Relaxed point defects in Cu3AgMo2Te8 (C2)

Each is one defect in a periodic cell, named by the atoms that it adds and removes. Nearby atoms may have rearranged, and its site needn't be the most stable one. Unless it was free, the lattice is the bulk crystal's, which may come from another functional.

One Cu vacancy (Ag5Cu14Mo10Te40), relaxed in r2SCAN:
69
Lattice="5.2115 0 -10.7051 13.4856 0 -0.0034 -20.2284 -14.4993 0.005" pbc="T T T"
Te -3.498 -13.089 -10.063
Te 3.173 -10.138 -10.084
Te -3.559 -7.249 -10.09
Te 3.175 -4.327 -10.074
Te 9.928 -1.437 -10.093
Te 5.933 -1.362 -8.777
Te -7.492 -13.014 -8.73
Te -0.755 -10.126 -8.716
Te 5.993 -7.208 -8.736
Te -0.753 -4.322 -8.722
Cu -9.512 -14.48 -8.128
Mo -2.802 -14.478 -8.07
Mo -9.531 -11.579 -8.099
Cu -2.779 -11.596 -8.114
Mo -2.791 -8.685 -8.101
Cu 3.973 -8.676 -8.132
Cu -2.778 -5.784 -8.129
Mo 3.958 -5.772 -8.1
Cu 3.968 -2.864 -8.114
Mo 10.694 -2.879 -8.107
Te -11.571 -13.055 -7.561
Te -4.837 -10.156 -7.582
Te 1.915 -7.246 -7.562
Te 8.648 -4.352 -7.58
Te 1.886 -1.462 -7.553
Te -8.688 -10.1 -6.162
Te -1.957 -7.211 -6.16
Te 4.811 -4.303 -6.166
Te 11.531 -1.408 -6.164
Te -1.938 -12.996 -6.132
Ag -4.138 -14.464 -5.351
Ag -10.882 -11.561 -5.35
Ag -4.139 -8.693 -5.352
Ag 2.605 -5.744 -5.353
Ag 9.348 -2.882 -5.355
Te -6.34 -12.997 -4.571
Te 0.41 -10.099 -4.541
Te -6.321 -7.21 -4.544
Te 0.399 -4.302 -4.541
Te 7.164 -1.408 -4.546
Te 3.322 -1.461 -3.152
Te -10.192 -13.054 -3.14
Te -3.441 -10.157 -3.123
Te 3.294 -7.245 -3.144
Te -3.439 -4.352 -3.127
Cu -12.251 -14.479 -2.571
Mo -5.476 -14.479 -2.633
Mo -12.232 -11.578 -2.601
Cu -5.499 -11.597 -2.59
Mo -5.487 -8.685 -2.604
Cu 1.237 -8.675 -2.575
Cu -5.499 -5.784 -2.575
Mo 1.252 -5.771 -2.607
Cu 1.24 -2.863 -2.593
Mo 8 -2.878 -2.603
Te -14.272 -13.013 -1.97
Te -7.523 -10.126 -1.989
Te -0.784 -7.207 -1.971
Te 5.962 -4.321 -1.984
Te -0.725 -1.364 -1.931
Te -4.781 -13.089 -0.64
Te -11.45 -10.138 -0.619
Te -4.718 -7.249 -0.614
Te 2.033 -4.326 -0.632
Te 8.767 -1.437 -0.618
Cu -13.487 -11.573 0.003
Cu -6.745 -8.704 0
Cu -0.001 -5.759 0
Cu 6.742 -2.89 -0.002
